La2Cu4P3 (I-4m2)

This crystal was built from La2Pd4P3 (I-4m2; itself a constructed crystal) by replacing Pd by Cu.

The DFT code relaxed the cell in PBEsol, with the DFT code's soft PAW datasets, plane waves to 420 eV, Gaussian smearing of 0.1 eV. A copy was also relaxed with the hybrid HSE06, the hybrid HISS+SOC and the machine-learned potential MACE-MPA-0.

Computing times, on virtual CPUs of a shared Intel Xeon server
Method | k-points | One run
PBEsol | 7×7×7 | 75 s on 1 CPU
r2SCAN | 7×7×7 | 62 s on 1 CPU
HSE06 | 7×7×7 | 97 s on 8 CPUs
HISS+SOC | 7×7×7 | 13 min on 16 CPUs
MACE-MPA-0 | n/a | under 1 s on 1 CPU
One run is the wall time to compute the 9-atom cell from scratch, at fixed geometry with those k-points, plus any analysis of its bands, orbitals and charges, which differs between methods.

PBEsol: This metal's shear constants change too much with the k-mesh or smearing to give. The formation energy's elemental references include orthorhombic P. HSE06 tends to make a metal's bands too wide and its moments too large, so a GGA is often nearer to measurement. HISS+SOC tends to make a metal's bands too wide and its moments too large, so a GGA is often nearer to measurement. HISS is a doubly range-separated hybrid on PBE, with exact exchange only at middle range. The density of states is a broadened average over interpolated bands, and can be 20% or more from the value at the Fermi level itself.

data_La2Cu4P3
_symmetry_space_group_name_H-M 'I-4m2'
_symmetry_Int_Tables_number 119
_cell_length_a 3.999
_cell_length_b 3.999
_cell_length_c 19.327
_cell_angle_alpha 90
_cell_angle_beta 90
_cell_angle_gamma 90
loop_
_atom_site_label
_atom_site_fract_x
_atom_site_fract_y
_atom_site_fract_z
P1 0 0.5 0.25
P2 0 0 0.4218
Cu1 0 0 0.3013
Cu2 0 0.5 0.0018
La1 0 0 0.131

At 0 K, PBEsol finds no imaginary vibration at the zone centre, though r2SCAN in a DFT program finds it unstable against strain.

Property | PBEsol | HSE06 | HISS+SOC | MACE-MPA-0
Formation energy (eV/atom) | −0.715 | −0.789 | n/a | −0.733
Volume per atom (Å³) | 17.17 | 18.15 | 18.16 | 17.75
Bulk modulus (GPa) | 106 | n/a | n/a | 92
Density of states at E_F (states/eV per atom) | 0.54 | 0.33 | 0.30 | n/a
Highest phonon at Γ (cm⁻¹) | 379 | 362 | n/a | 334

It has no band gap in PBEsol. It has none in HSE06 or HISS+SOC either.